Relaxed structures from a DFT study of interstitial H in amorphous Sn-Zn oxide (Sn:Zn = 1:1)

They can include metastable forms and reference structures, such as a clean host or a free molecule. Learned potentials proposed many of the starting structures, and made any amorphous part.

A periodic cell (HO93Sn31Zn31, charge -1), relaxed in r2SCAN:
156
Lattice="12.3916 0 0 0 12.3916 0 0 0 12.3916" pbc="T T T"
O 8.979 4.587 0.13
O 12.301 7.168 0.297
O 2.391 5.217 0.473
Zn 0.264 9.447 0.559
Zn 4.364 5.424 0.652
O 3.595 10.851 0.743
Sn 7.904 12.111 0.733
O 5.786 8.917 0.842
O 8.513 10.152 0.822
O 0.464 11.553 0.802
O 7.751 1.822 0.969
Sn 12.199 2.799 1.097
O 1.793 2.338 1.296
Zn 5.951 2.613 1.315
O 7.41 7.003 1.254
O 2.622 8.114 1.32
O 10.352 2.184 1.446
O 6.352 11.634 1.849
O 4.515 1.434 1.915
O 6.447 4.405 1.935
Sn 8.26 5.265 1.868
O 10.155 6.142 1.874
Zn 1.69 4.761 2.232
O 11.616 9.033 2.201
Zn 9.655 9.63 2.21
O 4.527 6.423 2.345
Sn 4.448 11.795 2.252
Zn 11.8 6.949 2.515
Sn 6.116 7.84 2.625
Zn 0.75 12.147 2.606
O 8.862 12.329 2.601
O 12.313 3.894 2.795
Sn 8.904 1.965 2.866
O 2.655 12.29 2.951
Sn 2.873 1.968 3.068
O 3.212 3.95 3.149
O 1.224 6.433 3.086
Sn 2.899 7.575 3.249
O 7.786 8.918 3.181
O 8.827 3.967 3.293
Zn 5.327 4.923 3.441
O 4.529 8.767 3.482
Zn 7.018 12.089 3.708
O 6.993 1.688 3.779
O 1.005 1.57 3.907
O 6.613 6.44 4.058
O 10.057 10.135 4.062
O 5.099 11.334 4.124
O 10.403 1.693 4.234
Sn 12.024 9.424 4.166
O 12.274 11.476 4.152
O 1.675 8.975 4.317
O 11.613 7.365 4.509
Sn 12.044 2.959 4.62
Zn 10.349 12.143 4.616
O 3.917 1.746 4.826
O 3.046 6.472 5.03
Sn 8.316 9.573 4.973
Zn 3.124 4.418 5.082
Zn 4.93 9.664 5.139
O 5.139 4.092 5.167
Zn 8.806 4.268 5.191
Zn 0.856 6.265 5.164
O 7.848 11.436 5.316
Sn 5.912 2.275 5.407
O 1.132 4.253 5.447
Zn 3.928 12.287 5.377
Zn 0.916 0.192 5.556
O 10.736 4.219 5.61
O 6.597 8.816 5.77
Zn 10.35 7.087 5.877
O 2.397 11.386 5.921
O 8.553 6.074 6.03
Sn 6.714 6.846 6.047
O 7.753 2.93 6.123
O 12.159 9.539 6.178
O 5.606 0.464 6.39
O 0.035 1.884 6.383
O 9.437 8.771 6.388
Sn 1.761 9.528 6.392
O 3.751 8.976 6.541
O 10.368 11.977 6.585
O 5.119 6.06 6.83
O 1.38 7.432 6.989
Sn 3.325 6.908 7.075
Zn 7.09 11.757 7.115
Zn 1.416 3.28 7.291
O 2.85 4.912 7.531
O 10.955 6.254 7.547
O 0.342 11.79 7.519
Sn 10.772 4.229 7.623
Sn 10.637 10.144 7.566
O 5.723 2.728 7.693
Zn 4.727 4.313 7.657
O 9.951 2.36 7.793
Sn 11.321 0.864 7.854
Zn 4.538 1.141 7.908
O 2.75 1.96 7.982
Sn 7.829 2.631 8.118
Zn 8.934 6.503 8.089
O 6.94 7.244 8.149
H 1.091 11.623 8.104
O 5.938 10.239 8.215
O 8.453 10.715 8.184
O 8.798 4.564 8.363
O 2.081 9.891 8.404
O 7.636 0.706 8.56
O 0.101 4.21 8.564
Zn 0.19 6.682 8.68
Sn 4.05 9.935 8.725
O 4.096 7.788 8.842
Sn 7.473 9.092 8.894
O 9.212 8.087 9.024
O 3.927 12.085 9.025
O 0.171 1.603 9.235
O 10.52 12.226 9.539
Zn 2.548 4.647 9.594
O 4.581 4.929 9.598
Sn 2.1 1.141 9.71
O 12.098 8.287 9.689
Sn 5.447 6.734 9.957
Zn 0.993 9.71 9.995
Sn 8.515 11.95 9.974
O 7.35 3.03 10.068
O 1.552 6.209 10.064
Zn 12.071 3.206 10.409
O 10.27 5.836 10.384
O 2.028 3.046 10.536
O 10.023 3.02 10.53
Sn 8.695 4.555 10.479
Sn 10.36 8.786 10.47
O 1.109 11.756 10.495
O 6.564 8.331 10.59
O 8.551 9.967 10.62
O 4.349 10.077 10.711
Zn 5.769 3.854 10.76
O 6.934 5.595 10.765
Zn 4.91 12.022 10.841
O 6.856 12.101 11.274
O 3.335 0.819 11.391
Sn 11.612 12.164 11.364
O 11.388 10.164 11.533
O 4.17 7.032 11.632
O 1.857 8.929 11.572
O 9.474 0.151 11.82
O 12.17 1.594 11.869
Sn 1.769 6.858 11.925
O 9.536 7.81 12.029
Zn 9.404 2.227 12.133
Zn 3.023 2.747 12.194
O 12.015 4.334 12.224
O 4.771 3.595 12.35
Sn 10.724 5.92 12.322
Sn 7.65 8.598 12.288
Zn 2.163 11.896 12.289
Sn 3.912 9.002 12.358

A periodic cell (HO93Sn31Zn31, charge -1), relaxed in HSE06:
156
Lattice="12.3916 0 0 0 12.3916 0 0 0 12.3916" pbc="T T T"
O 8.967 4.598 0.12
O 12.289 7.159 0.302
O 2.375 5.252 0.477
Zn 0.23 9.466 0.557
Zn 4.342 5.44 0.65
O 3.608 10.839 0.75
Sn 7.901 12.111 0.72
O 5.795 8.886 0.847
O 8.491 10.148 0.823
O 0.464 11.548 0.79
O 7.75 1.815 0.971
Sn 12.19 2.803 1.097
O 1.776 2.351 1.3
Zn 5.951 2.626 1.309
O 7.437 7.005 1.282
O 2.65 8.103 1.32
O 10.351 2.193 1.451
O 6.342 11.661 1.824
O 4.5 1.447 1.903
O 6.463 4.407 1.95
Sn 8.268 5.251 1.857
O 10.155 6.124 1.86
Zn 1.682 4.76 2.235
O 11.609 9.041 2.215
Zn 9.637 9.652 2.226
Sn 4.449 11.818 2.236
O 4.537 6.417 2.354
Zn 11.792 6.962 2.514
Sn 6.126 7.831 2.635
Zn 0.761 12.131 2.6
O 8.85 12.332 2.579
O 12.312 3.87 2.8
Sn 8.905 1.957 2.86
O 2.66 12.305 2.927
Sn 2.864 1.971 3.066
O 1.228 6.441 3.081
O 3.194 3.94 3.153
Sn 2.905 7.569 3.246
O 7.78 8.924 3.202
O 8.822 3.957 3.283
Zn 5.351 4.934 3.46
O 4.537 8.737 3.487
Zn 7.014 12.091 3.696
O 7.009 1.688 3.799
O 1.016 1.57 3.925
O 6.61 6.457 4.08
O 10.06 10.141 4.074
O 5.09 11.324 4.092
O 12.28 11.464 4.142
O 10.409 1.689 4.216
Sn 12.026 9.422 4.174
O 1.672 8.96 4.315
O 11.612 7.376 4.511
Sn 12.048 2.949 4.624
Zn 10.372 12.147 4.633
O 3.932 1.739 4.8
O 3.039 6.473 5.027
Sn 8.324 9.582 4.982
Zn 3.117 4.42 5.076
Zn 4.938 9.65 5.128
O 5.134 4.072 5.171
Zn 8.801 4.263 5.187
Zn 0.868 6.274 5.157
O 7.832 11.429 5.311
Zn 3.928 12.285 5.345
Sn 5.914 2.268 5.412
O 1.121 4.247 5.45
Zn 0.917 0.178 5.562
O 10.731 4.194 5.613
O 6.612 8.821 5.771
Zn 10.349 7.095 5.884
O 2.406 11.367 5.909
O 8.546 6.079 6.035
O 7.74 2.936 6.137
Sn 6.725 6.867 6.059
O 12.181 9.553 6.174
O 5.599 0.469 6.384
O 0.021 1.885 6.386
O 9.445 8.784 6.382
Sn 1.776 9.519 6.385
O 3.75 8.963 6.533
O 10.378 11.977 6.599
O 5.126 6.078 6.806
O 1.399 7.438 6.993
Sn 3.333 6.909 7.069
Zn 7.091 11.762 7.119
Zn 1.404 3.277 7.297
O 2.862 4.92 7.528
O 10.952 6.24 7.544
O 0.353 11.817 7.515
Sn 10.763 4.222 7.613
Zn 4.75 4.332 7.646
Sn 10.655 10.147 7.574
O 5.722 2.725 7.695
O 9.95 2.36 7.801
Sn 11.319 0.869 7.859
Zn 4.528 1.137 7.909
O 2.732 1.936 8.002
Sn 7.828 2.63 8.12
Zn 8.937 6.5 8.097
H 1.099 11.627 8.09
O 6.941 7.255 8.152
O 5.933 10.203 8.224
O 8.433 10.72 8.201
O 8.809 4.557 8.365
O 2.095 9.886 8.397
O 7.654 0.714 8.569
O 0.077 4.199 8.56
Zn 0.18 6.682 8.695
Sn 4.053 9.926 8.734
O 4.111 7.785 8.831
Sn 7.48 9.093 8.904
O 9.204 8.085 9.036
O 3.958 12.055 9.018
O 0.159 1.604 9.247
O 10.516 12.249 9.544
Zn 2.566 4.664 9.603
O 4.595 4.958 9.585
Sn 2.077 1.157 9.726
O 12.088 8.27 9.731
O 7.344 3.05 10.05
Sn 5.455 6.752 9.96
Zn 0.998 9.692 9.987
Sn 8.522 11.945 9.969
O 1.55 6.213 10.084
Zn 12.041 3.208 10.41
O 10.256 5.826 10.396
O 2.042 3.05 10.536
O 10.004 3.021 10.538
Sn 8.691 4.552 10.476
Sn 10.35 8.804 10.463
O 1.1 11.767 10.484
O 6.585 8.332 10.6
O 8.562 9.974 10.619
O 6.942 5.606 10.745
O 4.34 10.055 10.719
Zn 5.766 3.881 10.753
Zn 4.918 12.004 10.819
O 6.87 12.103 11.263
Sn 11.611 12.169 11.348
O 3.321 0.805 11.37
O 11.376 10.182 11.518
O 4.186 7.043 11.624
O 1.853 8.926 11.59
O 9.47 0.143 11.816
O 12.148 1.586 11.883
Sn 1.748 6.875 11.932
O 9.535 7.82 12.015
Zn 9.405 2.213 12.138
Zn 3.031 2.725 12.198
O 11.993 4.329 12.233
O 4.769 3.61 12.345
Sn 10.716 5.92 12.318
Sn 7.656 8.584 12.299
Zn 2.168 11.857 12.268
Sn 3.925 8.99 12.369

A periodic cell (O93Sn31Zn31), relaxed in r2SCAN:
155
Lattice="12.3916 0 0 0 12.3916 0 0 0 12.3916" pbc="T T T"
O 8.892 4.646 0.118
O 2.236 5.428 0.428
Zn 4.238 5.452 0.629
O 3.725 11.03 0.598
Zn 0.557 9.486 0.683
O 5.731 8.944 0.764
O 8.502 10.152 0.844
O 0.453 11.583 0.799
Sn 7.895 12.106 0.86
O 7.741 1.842 1.017
Sn 12.186 2.855 1.072
O 1.791 2.431 1.247
O 7.33 7.012 1.164
Zn 5.921 2.65 1.326
O 10.35 2.239 1.431
O 2.466 8.606 1.475
O 4.519 1.437 1.926
Sn 8.142 5.313 1.882
O 10.118 6.187 1.875
O 6.344 4.436 1.976
O 6.362 11.583 1.991
Zn 9.733 9.389 2.06
Zn 1.697 4.828 2.217
O 11.711 8.88 2.171
O 4.413 6.533 2.259
Sn 4.438 11.795 2.29
Sn 6.088 7.863 2.562
Zn 0.703 12.206 2.568
Zn 11.729 6.807 2.685
O 8.871 12.376 2.713
Sn 8.878 2.019 2.836
O 12.302 3.962 2.781
O 2.617 12.319 2.895
Sn 2.875 2.01 3.026
O 1.235 6.496 3.079
O 7.837 8.809 3.113
O 3.198 4.002 3.171
O 8.812 4.003 3.24
Sn 2.882 7.708 3.235
O 4.564 8.864 3.432
Zn 5.186 5.005 3.47
O 0.957 1.595 3.788
O 6.941 1.742 3.769
Zn 6.953 12.165 3.809
O 10.074 10.056 3.921
O 6.516 6.463 4.016
O 12.223 11.447 4.066
O 10.386 1.735 4.198
Sn 12.027 9.39 4.167
O 4.996 11.417 4.208
O 1.679 9.055 4.377
Zn 10.272 12.137 4.44
Sn 12.017 2.956 4.59
O 11.675 7.332 4.588
O 3.843 1.797 4.834
Sn 8.351 9.567 4.858
O 3.155 6.507 4.955
Zn 5.012 9.685 5.115
O 5.138 4.128 5.244
Zn 8.804 4.139 5.161
Zn 3.102 4.348 5.202
Zn 0.967 6.241 5.171
Zn 0.849 0.208 5.335
O 7.861 11.408 5.308
Sn 5.88 2.288 5.414
O 1.104 4.176 5.477
Zn 3.814 12.348 5.472
O 10.731 4.157 5.634
O 8.658 5.986 5.724
O 6.672 8.819 5.714
Zn 10.332 6.934 5.841
Sn 6.933 6.858 6.007
O 7.763 2.831 6.116
O 2.22 11.516 6.065
O 12.15 9.547 6.208
O 0.003 1.681 6.331
O 9.507 8.739 6.274
O 5.58 0.479 6.392
Sn 1.776 9.571 6.438
O 10.454 11.887 6.42
O 3.803 9.039 6.493
O 1.495 7.44 6.888
O 5.365 6.205 6.963
Sn 3.485 6.962 6.969
Zn 7.095 11.719 7.1
Zn 1.294 2.981 7.265
O 2.999 4.961 7.327
Sn 10.525 10.071 7.442
Sn 10.721 4.135 7.636
Zn 4.881 4.394 7.567
O 11.013 6.195 7.559
O 5.77 2.748 7.734
O 9.946 2.231 7.804
Sn 11.268 0.628 7.887
Zn 4.652 1.154 8.001
O 2.835 1.983 7.989
O 7.56 7.328 7.981
Sn 7.851 2.554 8.116
O 8.629 10.742 8.107
O 6.052 10.229 8.182
O 8.79 4.536 8.332
Zn 0.354 6.762 8.424
O 2.22 9.868 8.392
O 11.944 11.039 8.434
O 0.079 4.029 8.502
Zn 9.341 6.691 8.45
O 7.501 0.633 8.599
Sn 4.16 9.939 8.738
O 4.199 7.793 8.794
Sn 7.63 9.128 8.876
O 0.263 1.43 9.05
O 9.739 8.607 8.973
O 3.97 12.088 9.07
Zn 2.541 4.466 9.321
O 12.312 8.343 9.453
O 4.517 4.872 9.57
O 10.321 0.123 9.71
Sn 2.167 1.035 9.652
Zn 0.855 10.043 9.73
O 1.611 6.093 9.774
O 7.356 2.935 10.089
Sn 5.317 6.674 10.061
Sn 8.402 12.019 10.107
Zn 12.135 3.074 10.324
O 10.051 6.009 10.333
Sn 8.596 4.531 10.443
O 1.927 2.997 10.45
O 6.656 8.134 10.451
O 10.058 3.14 10.561
O 8.186 10.071 10.616
O 1.156 11.827 10.611
Zn 5.707 3.754 10.713
O 6.821 5.482 10.73
Sn 10.802 8.444 10.698
O 4.482 10.026 10.708
Zn 4.886 11.994 11.009
O 3.363 0.899 11.373
Sn 11.573 12.139 11.393
O 6.808 12.272 11.438
O 1.881 8.886 11.467
O 11.465 10.126 11.539
Sn 1.659 6.851 11.562
O 4.056 7.061 11.642
O 12.109 1.62 11.833
O 9.467 0.121 11.982
Zn 9.441 2.183 12.096
Zn 2.98 2.776 12.091
O 12.071 7.255 12.065
O 9.457 7.866 12.061
O 11.988 4.405 12.22
Sn 7.582 8.698 12.189
O 4.696 3.647 12.338
Sn 10.601 5.849 12.332
Sn 3.815 9.065 12.36
Zn 2.165 12.056 12.361
